Relaxed structures from a DFT study of SiClI adsorbed on Si-terminated NbSi2(10-12)

They can include metastable forms and reference structures, such as a clean host or a free molecule. Learned potentials proposed many of the starting structures, and made any amorphous part.

A slab (ClINb27Si61), relaxed in rev-vdW-DF2 with the first 45 atoms held:
90
Lattice="14.3393 0 0 -4.658 10.7008 0 0 0 25" pbc="T T F"
Si 10.837 1.617 6
Si 6.56 2.243 6.037
Si -0.275 5.184 6
Si 9.787 5.81 6.037
Si 2.952 8.751 6
Si -1.325 9.377 6.037
Si 13.782 0.504 6.487
Si 2.67 4.071 6.487
Si 5.897 7.638 6.487
Nb 8.364 0.541 6.881
Si 4.105 1.081 6.863
Nb 11.592 4.108 6.881
Si 7.332 4.648 6.863
Nb 0.479 7.674 6.881
Si 10.559 8.215 6.863
Nb 0.284 2.986 7.313
Nb 3.511 6.553 7.313
Nb 6.738 10.12 7.313
Nb 1.702 0.082 7.744
Nb 4.929 3.648 7.744
Nb 8.156 7.215 7.744
Si 9.119 3.031 7.763
Si -1.993 6.598 7.763
Si 1.234 10.165 7.763
Si 12.238 1.901 8.138
Si 1.126 5.468 8.138
Si 4.353 9.035 8.138
Si 6.803 2.023 8.588
Si 2.526 2.649 8.626
Si 10.03 5.59 8.588
Si 5.753 6.216 8.626
Si -1.082 9.157 8.588
Si 8.981 9.783 8.626
Si 9.748 0.911 9.076
Si -1.364 4.478 9.076
Si 1.863 8.045 9.076
Nb 4.331 0.947 9.47
Si 0.071 1.487 9.451
Nb 7.558 4.514 9.47
Si 3.298 5.054 9.451
Nb 10.785 8.081 9.47
Si 6.525 8.621 9.451
Nb 10.589 3.393 9.901
Nb -0.523 6.96 9.901
Nb 2.704 10.526 9.901
Nb 12.005 0.498 10.312
Si 5.086 3.424 10.322
Nb 0.896 4.055 10.31
Si 8.292 6.99 10.313
Nb 4.117 7.627 10.303
Si -2.792 10.555 10.32
Si 8.215 2.308 10.713
Si 11.45 5.856 10.743
Si 0.334 9.445 10.712
Si 12.837 3.07 11.169
Si 5.954 6 11.235
Si 1.728 6.629 11.172
Si 9.175 9.564 11.213
Si 4.949 10.196 11.18
Si 2.732 2.431 11.25
Si 5.701 1.333 11.717
Si 8.942 4.921 11.704
Si -2.174 8.449 11.732
Nb 0.317 1.385 12.033
Nb 3.542 4.947 12.035
Nb 6.758 8.515 12.027
Si 10.497 1.852 12.205
Si -0.639 5.45 12.201
Si 2.583 9.023 12.204
Nb 3.356 0.204 12.413
Nb 6.579 3.788 12.422
Nb 9.798 7.367 12.425
Nb 7.958 0.848 12.856
Si 1.177 3.798 12.948
Nb 11.2 4.431 12.916
Si 4.391 7.34 12.942
Nb 0.105 8.027 12.856
Si 12.303 0.174 12.96
Si 4.183 2.641 13.222
Si 7.398 6.225 13.226
Si -3.713 9.814 13.17
Si 12.843 2.569 13.539
Si 8.892 3.189 13.473
Si 1.718 6.175 13.566
Si -2.095 6.853 13.645
Si 4.893 9.692 13.575
Si 1.036 10.418 13.6
Si 10.215 7.21 14.899
I 10.449 4.743 15.825
Cl 10.043 8.339 16.641

A slab (ClINb27Si61), relaxed in rev-vdW-DF2 with the first 45 atoms held:
90
Lattice="14.3393 0 0 -4.658 10.7008 0 0 0 25" pbc="T T F"
Si 10.837 1.617 6
Si 6.56 2.243 6.037
Si -0.275 5.184 6
Si 9.787 5.81 6.037
Si 2.952 8.751 6
Si -1.325 9.377 6.037
Si 13.782 0.504 6.487
Si 2.67 4.071 6.487
Si 5.897 7.638 6.487
Nb 8.364 0.541 6.881
Si 4.105 1.081 6.863
Nb 11.592 4.108 6.881
Si 7.332 4.648 6.863
Nb 0.479 7.674 6.881
Si 10.559 8.215 6.863
Nb 0.284 2.986 7.313
Nb 3.511 6.553 7.313
Nb 6.738 10.12 7.313
Nb 1.702 0.082 7.744
Nb 4.929 3.648 7.744
Nb 8.156 7.215 7.744
Si 9.119 3.031 7.763
Si -1.993 6.598 7.763
Si 1.234 10.165 7.763
Si 12.238 1.901 8.138
Si 1.126 5.468 8.138
Si 4.353 9.035 8.138
Si 6.803 2.023 8.588
Si 2.526 2.649 8.626
Si 10.03 5.59 8.588
Si 5.753 6.216 8.626
Si -1.082 9.157 8.588
Si 8.981 9.783 8.626
Si 9.748 0.911 9.076
Si -1.364 4.478 9.076
Si 1.863 8.045 9.076
Nb 4.331 0.947 9.47
Si 0.071 1.487 9.451
Nb 7.558 4.514 9.47
Si 3.298 5.054 9.451
Nb 10.785 8.081 9.47
Si 6.525 8.621 9.451
Nb 10.589 3.393 9.901
Nb -0.523 6.96 9.901
Nb 2.704 10.526 9.901
Nb 11.994 0.489 10.304
Si 5.107 3.437 10.311
Nb 0.905 4.055 10.348
Si 8.302 6.986 10.312
Nb 4.119 7.623 10.305
Si -2.804 10.566 10.319
Si 8.218 2.304 10.71
Si 11.45 5.862 10.713
Si 0.35 9.437 10.708
Si 2.786 2.45 11.178
Si 12.84 3.065 11.188
Si 5.963 5.999 11.249
Si 1.711 6.627 11.164
Si 9.187 9.568 11.202
Si 4.951 10.189 11.169
Si 5.711 1.308 11.699
Si 8.926 4.895 11.709
Si -2.175 8.482 11.724
Nb 3.55 4.976 12.02
Nb 6.763 8.51 12.043
Nb 0.335 1.377 12.053
Si 10.463 1.882 12.203
Si -0.671 5.475 12.238
Si 2.566 9.04 12.2
Nb 3.325 0.231 12.407
Nb 6.586 3.764 12.411
Nb 9.773 7.346 12.394
Nb 11.176 4.397 12.844
Si 12.319 0.184 12.943
Nb 7.948 0.876 12.86
Si 4.376 7.396 12.934
Nb 0.09 8.036 12.888
Si 1.197 3.949 12.986
Si 4.246 2.693 13.206
Si 7.41 6.19 13.22
Si -3.822 9.738 13.236
Si -2.301 6.749 13.535
Si 12.761 2.53 13.586
Si 8.912 3.276 13.586
Si 1.874 6.327 13.573
Si 4.94 9.764 13.573
Si 1.03 10.453 13.606
Si 2.103 1.969 14.015
I -1.139 7.818 15.58
Cl 1.688 1.796 16.052

A slab (ClINb27Si61), relaxed in rev-vdW-DF2 with the first 45 atoms held:
90
Lattice="14.3393 0 0 -4.658 10.7008 0 0 0 25" pbc="T T F"
Si 10.837 1.617 6
Si 6.56 2.243 6.037
Si -0.275 5.184 6
Si 9.787 5.81 6.037
Si 2.952 8.751 6
Si -1.325 9.377 6.037
Si 13.782 0.504 6.487
Si 2.67 4.071 6.487
Si 5.897 7.638 6.487
Nb 8.364 0.541 6.881
Si 4.105 1.081 6.863
Nb 11.592 4.108 6.881
Si 7.332 4.648 6.863
Nb 0.479 7.674 6.881
Si 10.559 8.215 6.863
Nb 0.284 2.986 7.313
Nb 3.511 6.553 7.313
Nb 6.738 10.12 7.313
Nb 1.702 0.082 7.744
Nb 4.929 3.648 7.744
Nb 8.156 7.215 7.744
Si 9.119 3.031 7.763
Si -1.993 6.598 7.763
Si 1.234 10.165 7.763
Si 12.238 1.901 8.138
Si 1.126 5.468 8.138
Si 4.353 9.035 8.138
Si 6.803 2.023 8.588
Si 2.526 2.649 8.626
Si 10.03 5.59 8.588
Si 5.753 6.216 8.626
Si -1.082 9.157 8.588
Si 8.981 9.783 8.626
Si 9.748 0.911 9.076
Si -1.364 4.478 9.076
Si 1.863 8.045 9.076
Nb 4.331 0.947 9.47
Si 0.071 1.487 9.451
Nb 7.558 4.514 9.47
Si 3.298 5.054 9.451
Nb 10.785 8.081 9.47
Si 6.525 8.621 9.451
Nb 10.589 3.393 9.901
Nb -0.523 6.96 9.901
Nb 2.704 10.526 9.901
Nb 12.008 0.488 10.31
Si 5.064 3.423 10.313
Nb 0.89 4.06 10.303
Si 8.321 6.988 10.32
Nb 4.119 7.631 10.312
Si -2.799 10.558 10.322
Si 8.223 2.289 10.743
Si 11.446 5.878 10.712
Si 0.33 9.442 10.713
Si 2.727 2.433 11.235
Si 12.84 3.062 11.172
Si 5.949 5.997 11.213
Si 1.722 6.629 11.18
Si 4.952 10.204 11.169
Si 9.187 9.565 11.25
Si 5.715 1.353 11.704
Si 8.939 4.882 11.732
Si -2.184 8.467 11.717
Nb 0.315 1.381 12.035
Nb 3.531 4.947 12.027
Nb 6.77 8.519 12.033
Si 10.474 1.884 12.201
Si -0.644 5.456 12.204
Si 2.612 8.986 12.205
Nb 3.352 0.22 12.422
Nb 6.571 3.8 12.424
Nb 9.811 7.338 12.413
Si 12.289 0.231 12.948
Nb 7.973 0.864 12.917
Si 1.164 3.773 12.942
Nb 11.216 4.46 12.857
Nb 0.073 7.983 12.856
Si 4.418 7.307 12.96
Si 4.171 2.658 13.226
Si 7.399 6.247 13.17
Si -3.703 9.775 13.222
Si 4.958 9.702 13.539
Si 1.007 10.323 13.474
Si 12.829 2.607 13.566
Si 9.016 3.288 13.645
Si 1.666 6.125 13.575
Si -2.191 6.851 13.6
Si 6.984 3.642 14.899
I 7.227 1.178 15.828
Cl 6.799 4.776 16.636

A slab (ClINb27Si61), relaxed in rev-vdW-DF2 with the first 45 atoms held:
90
Lattice="14.3393 0 0 -4.658 10.7008 0 0 0 25" pbc="T T F"
Si 10.837 1.617 6
Si 6.56 2.243 6.037
Si -0.275 5.184 6
Si 9.787 5.81 6.037
Si 2.952 8.751 6
Si -1.325 9.377 6.037
Si 13.782 0.504 6.487
Si 2.67 4.071 6.487
Si 5.897 7.638 6.487
Nb 8.364 0.541 6.881
Si 4.105 1.081 6.863
Nb 11.592 4.108 6.881
Si 7.332 4.648 6.863
Nb 0.479 7.674 6.881
Si 10.559 8.215 6.863
Nb 0.284 2.986 7.313
Nb 3.511 6.553 7.313
Nb 6.738 10.12 7.313
Nb 1.702 0.082 7.744
Nb 4.929 3.648 7.744
Nb 8.156 7.215 7.744
Si 9.119 3.031 7.763
Si -1.993 6.598 7.763
Si 1.234 10.165 7.763
Si 12.238 1.901 8.138
Si 1.126 5.468 8.138
Si 4.353 9.035 8.138
Si 6.803 2.023 8.588
Si 2.526 2.649 8.626
Si 10.03 5.59 8.588
Si 5.753 6.216 8.626
Si -1.082 9.157 8.588
Si 8.981 9.783 8.626
Si 9.748 0.911 9.076
Si -1.364 4.478 9.076
Si 1.863 8.045 9.076
Nb 4.331 0.947 9.47
Si 0.071 1.487 9.451
Nb 7.558 4.514 9.47
Si 3.298 5.054 9.451
Nb 10.785 8.081 9.47
Si 6.525 8.621 9.451
Nb 10.589 3.393 9.901
Nb -0.523 6.96 9.901
Nb 2.704 10.526 9.901
Nb 12.004 0.499 10.312
Si 5.087 3.426 10.322
Nb 0.894 4.056 10.313
Si 8.294 6.988 10.316
Nb 4.119 7.628 10.303
Si -2.794 10.558 10.321
Si 8.214 2.309 10.71
Si 11.447 5.852 10.748
Si 0.335 9.446 10.707
Si 12.832 3.076 11.182
Si 5.954 6.001 11.243
Si 1.728 6.63 11.17
Si 9.176 9.564 11.218
Si 4.95 10.197 11.178
Si 2.731 2.432 11.251
Si 5.701 1.334 11.714
Si 8.941 4.909 11.704
Si -2.174 8.456 11.721
Nb 0.313 1.389 12.036
Nb 3.541 4.949 12.035
Nb 6.76 8.514 12.028
Si 10.493 1.861 12.202
Si -0.637 5.452 12.206
Si 2.588 9.026 12.204
Nb 3.357 0.205 12.414
Nb 6.584 3.784 12.421
Nb 9.802 7.358 12.428
Nb 0.111 8.036 12.85
Nb 7.959 0.858 12.854
Nb 11.189 4.439 12.942
Si 4.39 7.348 12.941
Si 12.302 0.18 12.958
Si 1.176 3.801 12.952
Si 4.183 2.642 13.22
Si 7.421 6.22 13.229
Si -3.713 9.809 13.176
Si 8.891 3.196 13.492
Si 12.837 2.575 13.56
Si 1.722 6.182 13.565
Si -2.07 6.883 13.624
Si 4.904 9.706 13.575
Si 1.039 10.423 13.597
Si 10.218 6.967 14.886
Cl 10.561 4.913 15.597
I 9.938 8.264 16.977

A slab (ClINb27Si61), relaxed in rev-vdW-DF2 with the first 45 atoms held:
90
Lattice="14.3393 0 0 -4.658 10.7008 0 0 0 25" pbc="T T F"
Si 10.837 1.617 6
Si 6.56 2.243 6.037
Si -0.275 5.184 6
Si 9.787 5.81 6.037
Si 2.952 8.751 6
Si -1.325 9.377 6.037
Si 13.782 0.504 6.487
Si 2.67 4.071 6.487
Si 5.897 7.638 6.487
Nb 8.364 0.541 6.881
Si 4.105 1.081 6.863
Nb 11.592 4.108 6.881
Si 7.332 4.648 6.863
Nb 0.479 7.674 6.881
Si 10.559 8.215 6.863
Nb 0.284 2.986 7.313
Nb 3.511 6.553 7.313
Nb 6.738 10.12 7.313
Nb 1.702 0.082 7.744
Nb 4.929 3.648 7.744
Nb 8.156 7.215 7.744
Si 9.119 3.031 7.763
Si -1.993 6.598 7.763
Si 1.234 10.165 7.763
Si 12.238 1.901 8.138
Si 1.126 5.468 8.138
Si 4.353 9.035 8.138
Si 6.803 2.023 8.588
Si 2.526 2.649 8.626
Si 10.03 5.59 8.588
Si 5.753 6.216 8.626
Si -1.082 9.157 8.588
Si 8.981 9.783 8.626
Si 9.748 0.911 9.076
Si -1.364 4.478 9.076
Si 1.863 8.045 9.076
Nb 4.331 0.947 9.47
Si 0.071 1.487 9.451
Nb 7.558 4.514 9.47
Si 3.298 5.054 9.451
Nb 10.785 8.081 9.47
Si 6.525 8.621 9.451
Nb 10.589 3.393 9.901
Nb -0.523 6.96 9.901
Nb 2.704 10.526 9.901
Nb 12.012 0.488 10.302
Si 5.084 3.429 10.324
Nb 0.894 4.056 10.305
Si 8.305 6.995 10.331
Nb 4.12 7.628 10.31
Si -2.792 10.571 10.318
Si 8.22 2.302 10.71
Si 11.458 5.869 10.713
Si 0.333 9.434 10.713
Si 12.83 3.063 11.177
Si 5.95 5.995 11.241
Si 1.722 6.637 11.181
Si 4.944 10.203 11.179
Si 2.726 2.433 11.256
Si 9.194 9.553 11.285
Si 5.71 1.333 11.71
Si 8.934 4.889 11.703
Si -2.219 8.473 11.774
Nb 0.299 1.397 12.034
Nb 3.537 4.955 12.038
Nb 6.752 8.524 12.033
Si 10.454 1.893 12.203
Si -0.619 5.444 12.186
Si 2.581 9.031 12.218
Nb 3.367 0.207 12.406
Nb 6.588 3.776 12.414
Nb 9.811 7.305 12.451
Si 12.248 0.233 12.935
Nb 7.966 0.891 12.867
Si 1.168 3.795 12.944
Nb 11.193 4.437 12.864
Nb 0.073 8.018 12.866
Si 4.387 7.371 12.951
Si 4.195 2.639 13.213
Si 7.404 6.207 13.217
Si -3.69 9.906 13.272
Si 12.804 2.594 13.583
Si 8.926 3.289 13.606
Si 1.704 6.177 13.581
Si -2.151 6.773 13.595
Si 4.938 9.751 13.58
Si 1.038 10.427 13.593
Si 9.748 8.263 14.848
Cl 8.137 9.037 15.954
I -2.816 8.066 16.621
